Relaxed structures from a DFT study of one Nb atom on free-standing pristine monolayer h-BN

They can include metastable forms and reference structures, such as a clean host or a free molecule. Learned potentials proposed many of the starting structures, and made any amorphous part.

A slab (B36N36Nb, net moment 1 μB), relaxed in r2SCAN+rVV10:
73
Lattice="14.9964 0 0 -7.4982 12.9873 0 0 0 14" pbc="T T F"
N 3.737 0.71 5.803
N 6.232 0.712 5.771
N 8.73 0.712 5.769
N 11.227 0.712 5.78
N 13.722 0.711 5.812
B 4.985 1.434 5.786
B 7.481 1.434 5.771
B 9.978 1.434 5.775
B 12.474 1.434 5.795
N -0.02 2.882 5.809
N 2.483 2.883 5.804
N 4.981 2.877 5.784
N 7.48 2.877 5.773
N 9.979 2.877 5.776
N 12.478 2.877 5.792
B -1.271 3.602 5.793
B 1.231 3.603 5.799
B 3.734 3.602 5.787
B 6.231 3.599 5.776
B 8.73 3.598 5.774
B 11.228 3.599 5.782
N -1.269 5.043 5.777
N 1.231 5.043 5.776
N 3.732 5.043 5.773
N 6.23 5.041 5.773
N 8.729 5.041 5.774
N 11.229 5.041 5.776
B -2.519 5.763 5.774
B -0.019 5.764 5.773
B 2.482 5.764 5.771
B 4.981 5.763 5.771
B 7.48 5.762 5.774
B 9.979 5.762 5.775
N -2.518 7.206 5.769
N -0.018 7.206 5.765
N 2.481 7.206 5.765
N 4.98 7.206 5.769
N 7.48 7.205 5.776
N 9.979 7.205 5.776
B -3.767 7.926 5.773
B -1.268 7.927 5.766
B 1.231 7.928 5.764
B 3.731 7.927 5.767
B 6.23 7.926 5.775
B 8.729 7.926 5.781
N -3.766 9.368 5.775
N -1.268 9.37 5.764
N 1.231 9.37 5.762
N 3.73 9.37 5.768
N 6.229 9.368 5.779
N 8.729 9.369 5.791
B -5.016 10.087 5.791
B -2.517 10.09 5.771
B -0.018 10.091 5.763
B 2.481 10.092 5.766
B 4.98 10.09 5.777
B 7.478 10.087 5.794
N -5.013 11.53 5.807
N -2.516 11.534 5.774
N -0.018 11.534 5.764
N 2.481 11.534 5.768
N 4.979 11.534 5.783
N 7.475 11.53 5.812
B -3.763 12.254 5.797
B -1.267 12.256 5.77
B 1.231 12.256 5.767
B 3.729 12.256 5.777
B 6.226 12.254 5.806
N 1.231 0.712 5.898
B -0.035 1.443 5.871
B 2.497 1.443 5.867
B -6.267 12.237 5.871
Nb 1.253 0.716 8.238

A slab (B36N36Nb, net moment 3 μB), relaxed in r2SCAN+rVV10:
73
Lattice="14.9964 0 0 -7.4982 12.9873 0 0 0 14" pbc="T T F"
N 3.746 0.725 5.806
N 6.241 0.726 5.775
N 8.738 0.726 5.77
N 11.235 0.726 5.777
N 13.731 0.725 5.807
B 4.994 1.449 5.79
B 7.49 1.448 5.774
B 9.987 1.448 5.775
B 12.483 1.449 5.791
N -0.012 2.897 5.807
N 2.491 2.897 5.806
N 4.99 2.892 5.788
N 7.489 2.891 5.776
N 9.987 2.891 5.777
N 12.486 2.892 5.79
B -1.262 3.616 5.791
B 1.24 3.618 5.8
B 3.742 3.616 5.79
B 6.24 3.613 5.78
B 8.738 3.613 5.776
B 11.237 3.613 5.782
N -1.26 5.058 5.777
N 1.24 5.058 5.778
N 3.74 5.058 5.776
N 6.239 5.056 5.776
N 8.738 5.056 5.776
N 11.237 5.056 5.777
B -2.51 5.778 5.775
B -0.011 5.779 5.775
B 2.49 5.779 5.774
B 4.99 5.778 5.774
B 7.489 5.777 5.776
B 9.988 5.777 5.776
N -2.509 7.22 5.77
N -0.01 7.221 5.768
N 2.49 7.221 5.768
N 4.989 7.22 5.77
N 7.488 7.22 5.776
N 9.988 7.22 5.776
B -3.759 7.941 5.774
B -1.26 7.942 5.768
B 1.24 7.942 5.767
B 3.739 7.942 5.769
B 6.238 7.941 5.774
B 8.738 7.941 5.78
N -3.758 9.383 5.775
N -1.259 9.384 5.767
N 1.24 9.385 5.765
N 3.739 9.384 5.768
N 6.237 9.383 5.776
N 8.738 9.383 5.788
B -5.007 10.102 5.789
B -2.508 10.105 5.773
B -0.01 10.106 5.766
B 2.489 10.106 5.767
B 4.988 10.105 5.774
B 7.487 10.102 5.79
N -5.004 11.545 5.805
N -2.507 11.548 5.777
N -0.009 11.549 5.767
N 2.489 11.549 5.768
N 4.987 11.548 5.778
N 7.484 11.545 5.805
B -3.755 12.268 5.799
B -1.258 12.271 5.773
B 1.24 12.271 5.768
B 3.738 12.271 5.775
B 6.234 12.268 5.8
N 1.24 0.727 5.895
B -0.026 1.458 5.869
B 2.506 1.458 5.868
B -6.258 12.252 5.867
Nb 1.238 0.727 8.235

A slab (B36N36Nb, net moment 1 μB), relaxed in r2SCAN+rVV10:
73
Lattice="14.9964 0 0 -7.4982 12.9873 0 0 0 14" pbc="T T F"
Nb 2.475 2.873 5.767
B 2.481 1.415 8.135
N 2.481 2.876 8.107
B 1.215 3.607 8.135
B 3.747 3.607 8.131
N 1.227 0.707 8.197
N 3.735 0.707 8.193
N 6.232 0.711 8.218
N 8.73 0.712 8.229
N 11.229 0.712 8.232
N 13.727 0.711 8.225
B -0.023 1.431 8.204
B 4.985 1.431 8.198
B 7.482 1.433 8.222
B 9.979 1.433 8.23
B 12.477 1.433 8.228
N -0.024 2.875 8.198
N 4.987 2.875 8.19
N 7.482 2.876 8.219
N 9.98 2.876 8.228
N 12.477 2.876 8.226
B -1.272 3.599 8.213
B 6.235 3.599 8.205
B 8.731 3.598 8.222
B 11.228 3.598 8.226
N -1.269 5.042 8.213
N 1.23 5.047 8.195
N 3.733 5.047 8.191
N 6.231 5.042 8.206
N 8.73 5.041 8.22
N 11.229 5.041 8.223
B -2.518 5.763 8.219
B -0.021 5.766 8.211
B 2.481 5.768 8.199
B 4.984 5.766 8.205
B 7.481 5.763 8.215
B 9.98 5.763 8.221
N -2.518 7.206 8.223
N -0.019 7.208 8.223
N 2.481 7.208 8.22
N 4.982 7.208 8.219
N 7.48 7.206 8.219
N 9.979 7.206 8.221
B -3.768 7.927 8.222
B -1.269 7.928 8.224
B 1.231 7.929 8.224
B 3.732 7.929 8.222
B 6.231 7.928 8.222
B 8.73 7.927 8.221
N -3.767 9.37 8.222
N -1.268 9.37 8.227
N 1.232 9.371 8.23
N 3.731 9.371 8.229
N 6.23 9.37 8.227
N 8.73 9.37 8.222
B -5.017 10.091 8.218
B -2.517 10.09 8.224
B -0.018 10.092 8.229
B 2.481 10.092 8.231
B 4.981 10.092 8.23
B 7.48 10.09 8.225
N -5.017 11.533 8.211
N -2.516 11.533 8.221
N -0.018 11.534 8.229
N 2.481 11.535 8.233
N 4.98 11.534 8.232
N 7.479 11.533 8.225
B -6.268 12.252 8.212
B -3.766 12.252 8.209
B -1.267 12.255 8.223
B 1.232 12.256 8.23
B 3.731 12.256 8.232
B 6.229 12.255 8.227

A slab (B36N36Nb, net moment 3 μB), relaxed in r2SCAN+rVV10:
73
Lattice="14.9964 0 0 -7.4982 12.9873 0 0 0 14" pbc="T T F"
B -0.284 2.72 5.216
N -0.929 3.415 6.109
Nb 0.166 1.786 7.161
B -1.478 3.734 7.413
N 13.674 0.702 7.856
N 12.41 2.889 7.912
B 12.438 1.447 8.017
N -1.273 5.054 8.016
B 6.259 12.259 8.149
N 1.407 0.657 8.239
B 1.301 3.54 8.241
B -0.01 5.721 8.21
N 11.239 0.707 8.326
B 11.219 3.598 8.279
N 1.251 4.978 8.287
B -2.5 5.756 8.306
N 5.016 11.529 8.308
N 7.526 11.548 8.289
N 2.558 2.849 8.44
N 11.239 5.04 8.357
B 2.506 5.722 8.427
N 0.013 7.161 8.407
N 2.512 7.168 8.449
N 6.268 9.369 8.441
B 5.016 10.083 8.406
B 7.518 10.099 8.433
B -6.185 12.231 8.385
B 3.762 12.248 8.377
B 2.598 1.388 8.494
B 10.002 1.425 8.499
N 9.998 2.867 8.515
N 3.767 5.021 8.524
B 10.004 5.758 8.524
N -2.485 7.185 8.511
N 5.016 7.194 8.521
B -1.231 7.894 8.508
B 1.261 7.889 8.466
B 3.762 7.904 8.478
B 6.265 7.924 8.517
N 1.271 9.336 8.538
N 3.768 9.351 8.46
N 8.763 9.369 8.549
B 2.518 10.068 8.503
N 2.522 11.515 8.511
N 8.771 0.692 8.644
B 3.798 3.584 8.562
B 8.761 3.591 8.627
N 6.264 5.032 8.644
N 8.757 5.035 8.607
B 5.017 5.752 8.571
B 7.512 5.758 8.617
N 7.511 7.201 8.573
N 10.008 7.199 8.58
B -3.731 7.906 8.592
B 8.76 7.924 8.575
N -1.222 9.335 8.623
B -4.97 10.067 8.617
B 0.026 10.06 8.617
N -4.958 11.504 8.614
B 1.275 12.235 8.617
N 3.818 0.682 8.722
B 7.53 1.417 8.727
N 5.035 2.86 8.698
N 7.521 2.863 8.72
B 6.277 3.588 8.699
N -3.723 9.345 8.661
B -2.469 10.059 8.685
N 0.032 11.505 8.685
B -3.706 12.223 8.707
N 6.291 0.688 8.784
B 5.053 1.414 8.752
N -2.461 11.502 8.75
B -1.213 12.228 8.751

A slab (B36N36Nb, net moment 3 μB), relaxed in r2SCAN+rVV10:
73
Lattice="14.9964 0 0 -7.4982 12.9873 0 0 0 14" pbc="T T F"
B -0.015 3.169 5.633
Nb 0.003 1.15 6.149
N -0.001 3.073 7.166
N 1.434 0.607 7.382
N 13.557 0.605 7.369
B 2.558 1.406 7.748
B 12.436 1.406 7.74
B -1.277 3.64 7.676
B 1.276 3.639 7.678
B -6.196 12.209 7.737
B 6.192 12.208 7.731
N 2.501 2.869 7.787
N 12.493 2.868 7.784
N 7.497 11.526 7.754
B 3.745 3.584 8.037
B 11.249 3.583 8.035
N -1.257 5.035 8.026
N 1.255 5.035 8.024
B 7.497 10.083 7.994
N 3.772 0.699 8.082
N 11.222 0.698 8.076
N 3.748 5.025 8.136
N 11.246 5.024 8.135
B -0.001 5.753 8.085
N 6.25 9.359 8.108
N 8.745 9.359 8.109
N -4.984 11.501 8.068
N 4.981 11.5 8.064
B -3.74 12.238 8.147
B 3.738 12.238 8.143
B 5.009 1.421 8.193
B 9.985 1.421 8.19
N 4.995 2.864 8.158
N 9.999 2.864 8.155
B 6.246 3.585 8.219
B 8.749 3.585 8.218
N 6.248 5.028 8.213
N 8.747 5.027 8.212
B 4.998 5.747 8.2
B 7.497 5.749 8.213
B 9.996 5.747 8.199
B -2.505 5.75 8.153
B 2.503 5.75 8.153
N -0.001 7.186 8.246
N 4.999 7.191 8.228
N 7.497 7.192 8.191
N 9.995 7.191 8.228
B 6.249 7.915 8.183
B 8.745 7.915 8.182
B -4.994 10.066 8.16
B 4.991 10.066 8.159
N 6.251 0.699 8.306
N 8.743 0.699 8.304
B 7.497 1.421 8.299
N 7.497 2.864 8.262
N -2.501 7.187 8.263
N 2.499 7.187 8.264
B -3.75 7.908 8.261
B -1.251 7.909 8.29
B 1.249 7.909 8.29
B 3.748 7.908 8.261
N -3.749 9.349 8.273
N 3.746 9.349 8.273
N -1.251 9.351 8.347
N 1.248 9.351 8.346
B -2.5 10.074 8.311
B 2.498 10.074 8.31
N -2.499 11.518 8.293
N 2.496 11.518 8.291
B -1.25 12.242 8.329
B 1.247 12.242 8.328
B -0.001 10.074 8.358
N -0.001 11.518 8.367

A slab (B36N36Nb, net moment 3 μB), relaxed in r2SCAN+rVV10:
73
Lattice="14.9964 0 0 -7.4982 12.9873 0 0 0 14" pbc="T T F"
B -0.001 2.472 5.731
Nb -0.002 0.509 5.826
N -0.001 3.222 6.904
N 1.384 0.57 7.261
N 13.61 0.57 7.261
B 2.509 1.413 7.536
B 12.485 1.413 7.536
B -1.274 3.689 7.462
B 1.272 3.689 7.462
N 2.483 2.884 7.552
N 12.511 2.884 7.552
N 7.497 11.516 7.719
B -6.193 12.201 7.695
B 6.19 12.201 7.695
B 3.731 3.587 7.822
B 11.263 3.587 7.823
N 3.747 0.709 7.872
N 11.247 0.709 7.873
N 4.987 2.87 7.916
N 10.007 2.87 7.916
N -1.259 5.059 7.909
N 1.256 5.059 7.909
B 4.994 1.427 7.956
B 10 1.427 7.956
N 7.497 2.869 8.015
B 6.241 3.587 7.993
B 8.753 3.587 7.993
N 3.743 5.03 7.976
N 6.245 5.029 8.031
N 8.748 5.029 8.031
N 11.251 5.03 7.976
B -2.506 5.763 8.047
B -0.001 5.773 7.997
B 2.504 5.763 8.047
B 7.497 10.074 7.954
N -4.982 11.5 8.022
N 4.98 11.5 8.023
B -3.747 12.252 8.019
B 3.744 12.252 8.02
N 6.245 0.708 8.072
N 8.749 0.708 8.072
B 7.497 1.427 8.056
B 4.995 5.748 8.057
B 7.497 5.748 8.059
B 9.999 5.748 8.057
N 4.997 7.191 8.138
N 7.497 7.191 8.091
N 9.997 7.191 8.138
B 6.248 7.912 8.108
B 8.746 7.912 8.108
N 6.248 9.357 8.065
N 8.746 9.357 8.065
B -4.993 10.069 8.116
B 4.991 10.069 8.117
N -2.502 7.197 8.196
N -0.001 7.202 8.189
N 2.499 7.197 8.196
B -3.751 7.914 8.193
B -1.253 7.922 8.229
B 1.25 7.922 8.229
B 3.748 7.914 8.193
N -3.748 9.355 8.215
N 3.745 9.355 8.215
B -2.502 10.088 8.226
B 2.499 10.088 8.226
N -2.501 11.532 8.161
N -0.001 11.533 8.21
N 2.499 11.532 8.161
B -1.251 12.254 8.151
B 1.249 12.254 8.151
N -1.252 9.366 8.269
N 1.249 9.366 8.269
B -0.001 10.089 8.257

A slab (B36N36Nb, net moment 3 μB), relaxed in r2SCAN+rVV10:
73
Lattice="14.9964 0 0 -7.4982 12.9873 0 0 0 14" pbc="T T F"
N 4.989 7.206 5.643
B 3.733 7.935 5.639
B 5.003 5.766 5.731
N 2.48 7.228 5.657
B 6.239 7.911 5.748
N 3.718 9.375 5.687
N 6.253 5.041 5.84
N 3.752 5.061 5.782
B 2.501 5.793 5.774
N 7.497 7.198 5.838
B 1.225 7.948 5.762
N 6.22 9.348 5.832
N 1.215 9.393 5.799
B 2.469 10.107 5.792
B 4.965 10.075 5.817
B 7.506 5.754 5.888
N -0.025 7.231 5.876
N 2.467 11.545 5.934
B 6.256 3.604 6.004
N 8.756 5.036 6.029
N 1.259 5.099 5.974
B -0.01 5.793 6.015
N -2.514 7.218 6.045
N 9.995 7.199 6.027
B 8.743 7.916 5.966
B -1.275 7.953 5.972
N -1.286 9.401 6.009
B -0.033 10.115 5.953
N 4.946 11.497 6.013
B 1.22 12.268 6.035
N 8.738 0.72 6.121
B 7.487 1.443 6.137
N 5.004 2.899 6.132
N 7.507 2.884 6.084
B 3.77 3.65 6.085
B 8.766 3.595 6.114
B -2.501 5.772 6.146
B 10.008 5.75 6.082
B -3.763 7.937 6.062
N -3.775 9.385 6.127
N 8.727 9.359 6.079
B 7.451 10.03 6.102
B -2.535 10.126 6.149
N -0.038 11.555 6.052
B 3.716 12.254 6.076
N 6.227 0.732 6.217
B 9.999 1.431 6.216
N 11.26 5.029 6.211
N -1.249 5.061 6.211
B -5.025 10.096 6.216
B -1.285 12.278 6.202
N 11.243 0.702 6.291
B 4.982 1.462 6.339
N 10.018 2.874 6.251
N -2.55 11.572 6.298
B 11.284 3.579 6.35
B 1.311 3.748 6.442
N 2.554 3.001 6.464
N 7.413 11.427 6.467
N -5.04 11.528 6.5
B 6.132 12.159 6.457
B -3.793 12.304 6.541
N 12.54 2.858 6.603
B -1.224 3.657 6.592
N 3.742 0.773 6.688
B 12.496 1.377 6.656
N 0.091 3.148 6.928
B -6.329 12.042 6.864
N 13.592 0.495 6.998
B 2.651 1.683 7.086
B 0.403 2.105 7.812
N 1.629 1.446 8.067
Nb 0.09 0.151 8.361

A slab (B36N36Nb, net moment 3 μB), relaxed in r2SCAN+rVV10:
73
Lattice="14.9964 0 0 -7.4982 12.9873 0 0 0 14" pbc="T T F"
N 1.265 0.693 5.805
N 3.761 0.696 5.777
N 6.259 0.697 5.768
N 8.758 0.697 5.769
N 11.256 0.696 5.779
N 13.753 0.693 5.806
B 2.514 1.416 5.799
B 5.011 1.419 5.774
B 7.509 1.419 5.769
B 10.006 1.419 5.775
B 12.503 1.416 5.8
N 2.516 2.86 5.806
N 5.012 2.862 5.776
N 7.509 2.862 5.771
N 10.006 2.862 5.778
N 12.501 2.86 5.807
B 3.764 3.584 5.79
B 6.26 3.584 5.774
B 8.757 3.584 5.775
B 11.253 3.584 5.792
N -1.241 5.033 5.807
N 1.262 5.033 5.807
N 3.761 5.027 5.789
N 6.259 5.027 5.776
N 8.758 5.027 5.777
N 11.257 5.027 5.791
B 5.01 5.748 5.78
B 7.509 5.748 5.776
B 10.007 5.748 5.782
B -2.492 5.752 5.792
B 0.01 5.753 5.801
B 2.513 5.752 5.791
N -2.49 7.193 5.778
N 0.01 7.193 5.78
N 2.511 7.193 5.777
N 5.01 7.191 5.776
N 7.509 7.191 5.776
N 10.008 7.191 5.777
B -3.74 7.913 5.775
B -1.24 7.914 5.776
B 1.261 7.914 5.776
B 3.76 7.913 5.775
B 6.259 7.912 5.775
B 8.758 7.912 5.776
N -3.739 9.355 5.771
N -1.239 9.356 5.769
N 1.26 9.356 5.769
N 3.759 9.355 5.771
N 6.259 9.355 5.776
N 8.758 9.355 5.775
B -4.988 10.076 5.774
B -2.489 10.077 5.769
B 0.01 10.077 5.768
B 2.51 10.077 5.77
B 5.009 10.076 5.774
B 7.509 10.076 5.78
N -4.987 11.518 5.775
N -2.489 11.52 5.768
N 0.01 11.52 5.766
N 2.509 11.52 5.769
N 5.008 11.518 5.776
N 7.509 11.519 5.788
B -6.236 12.237 5.789
B -3.738 12.24 5.773
B -1.239 12.241 5.767
B 1.26 12.241 5.768
B 3.759 12.24 5.775
B 6.257 12.237 5.79
B 0.01 1.4 5.867
N 0.01 2.862 5.895
B -1.256 3.593 5.868
B 1.277 3.593 5.868
Nb 0.013 2.874 8.234
